Relaxed structures: Rb5PI2

Hydrostatic pressure was applied to Rb5PI2. The atoms and the lattice relaxed at each pressure.

Rb5PI2 (P4/mmm), unstable to distortion according to a learned potential, relaxed in PBE+D3(BJ) (Quantum ESPRESSO):
{"group": "P4/mmm", "cell": {"a": 6.091, "c": 11.943}, "sites": [["I", "2h", 0.5, 0.5, 0.1761], ["P", "1b", 0, 0, 0.5], ["Rb", "1d", 0.5, 0.5, 0.5], ["Rb", "4i", 0, 0.5, 0.3163]]}

Rb5PI2 (P4/mmm), at 0.5 GPa, relaxed in PBE+D3(BJ) (Quantum ESPRESSO):
{"group": "P4/mmm", "cell": {"a": 5.948, "c": 11.692}, "sites": [["I", "2h", 0.5, 0.5, 0.1671], ["P", "1b", 0, 0, 0.5], ["Rb", "1d", 0.5, 0.5, 0.5], ["Rb", "4i", 0, 0.5, 0.3136]]}

Rb5PI2 (P4/mmm), at 1 GPa, relaxed in PBE+D3(BJ) (Quantum ESPRESSO):
{"group": "P4/mmm", "cell": {"a": 5.818, "c": 11.621}, "sites": [["I", "2h", 0.5, 0.5, 0.162], ["P", "1b", 0, 0, 0.5], ["Rb", "1d", 0.5, 0.5, 0.5], ["Rb", "4i", 0, 0.5, 0.3133]]}

Rb5PI2 (P4/mmm), at 2 GPa, relaxed in PBE+D3(BJ) (Quantum ESPRESSO):
{"group": "P4/mmm", "cell": {"a": 5.59, "c": 11.635}, "sites": [["I", "2h", 0.5, 0.5, 0.1546], ["P", "1b", 0, 0, 0.5], ["Rb", "1d", 0.5, 0.5, 0.5], ["Rb", "4i", 0, 0.5, 0.3131]]}
